Relaxed surfaces of CdHg3Ga2S2Cl6 (P-1)

Miller indices refer to the conventional cell with roughly a = 6.5 Å, b = 7.2 Å, c = 10.1 Å, alpha = 78.3°, beta = 85.3°, gamma = 124.2°. A slab's termination, or an adsorbate's site, needn't be the most stable one. Unless it was free, the lattice is the bulk crystal's, which may come from another functional.

A (10-1) slab (3 Cd, 18 Cl, 6 Ga, 9 Hg and 6 S atoms), relaxed in r2SCAN:
42
Lattice="7.2625 0 0 1.6953 12.2618 0 0 0 26.7907" pbc="T T F"
Cl 5.317 10.436 7.166
S 5.771 1.536 8.035
Cl 2.079 1.359 8.129
Hg 6.967 3.689 8.574
Cl 3.775 4.393 8.822
Ga 3.887 2.221 9.061
Hg 8.059 5.983 9.182
Ga 4.96 9.911 9.211
Cd 7.102 0.012 9.477
Cl 5.086 7.727 9.514
Hg 1.832 8.318 9.754
S 3.028 10.461 10.271
Cl 6.669 10.715 10.459
Cl 3.754 1.747 11.232
Cl 7.401 1.829 11.466
Cl 5.956 5.023 12.161
S 2.357 5.225 12.171
Hg 3.602 7.376 12.726
Cl 7.612 8.039 13.057
Ga 7.74 5.863 13.206
Cd 3.79 3.551 13.395
Hg 4.638 9.682 13.395
Ga 7.103 1.24 13.585
Cl 1.664 11.325 13.734
Hg 5.674 11.989 14.065
S 5.223 1.877 14.62
Cl 1.624 2.079 14.63
Cl 7.442 5.274 15.325
Cl 3.827 5.356 15.559
Cl 2.607 8.649 16.331
S 6.248 8.903 16.52
Hg 7.444 11.046 17.037
Cd 7.741 7.09 17.314
Cl 4.19 11.638 17.277
Hg 6.784 1.119 17.609
Ga 4.316 9.453 17.58
Ga 3.693 4.881 17.73
Cl 3.806 2.71 17.969
Hg 0.614 3.413 18.217
Cl 5.502 5.744 18.662
S 1.809 5.566 18.756
Cl 3.959 8.928 19.624

A (001) slab (4 Cd, 24 Cl, 8 Ga, 12 Hg and 8 S atoms), relaxed in r2SCAN with the first 26 atoms held:
56
Lattice="7.2625 0 0 -0.3182 11.0033 0 0 0 33.1101" pbc="T T F"
Cl 7.173 2.838 11.92
Cl 3.383 8.34 11.92
Ga 0.161 4.098 13.715
Ga 3.633 9.599 13.715
Cl 5.643 5.447 13.756
Cl 1.853 10.949 13.756
S 2.03 5.321 13.92
S 5.503 10.822 13.92
Hg 3.266 3.515 15.198
Hg 6.738 9.016 15.198
Cl 0.025 2.852 15.513
Cl 3.497 8.354 15.513
Hg 4.32 1.544 16.555
Hg 0.529 7.046 16.555
Cl 1.352 0.236 17.597
Cl 4.824 5.738 17.597
Hg 1.584 5.075 17.912
Hg 5.056 10.577 17.912
S 2.819 3.269 19.19
S 6.291 8.771 19.19
Cl 6.469 3.142 19.354
Ga 4.688 4.492 19.395
Cl 2.678 8.644 19.354
Ga 0.898 9.994 19.395
Cl 1.466 0.25 21.19
Cl 4.939 5.752 21.19
Hg 3.234 8.736 7.407
Cl 3.255 2.557 8.161
Cl 6.939 8.304 8.191
Hg 0.109 1.869 8.817
Hg 5.854 3.943 8.925
S 4.773 5.969 9.71
S 1.436 0.035 9.798
Ga 6.738 7.076 9.94
Cl 5.058 0.017 10.004
Ga 3.258 1.315 9.984
Cl 1.219 5.656 10.003
Cl 3.54 2.693 11.697
Cd 3.412 5.551 11.813
Cl 6.974 8.181 11.848
Cd -0.294 10.918 11.884
Cd 4.825 8.675 21.226
Cl 5.138 0.409 21.262
Cd 1.437 3.039 21.297
Cl 1.309 5.897 21.414
Cl 3.631 2.934 23.107
Ga 1.591 7.275 23.127
Cl -0.209 8.573 23.106
Ga 5.374 1.514 23.17
S 3.413 8.555 23.312
S 0.076 2.621 23.4
Hg 6.257 4.647 24.185
Hg 4.741 6.721 24.293
Cl 5.173 0.286 24.919
Cl 1.594 6.033 24.949
Hg 1.297 10.858 25.703
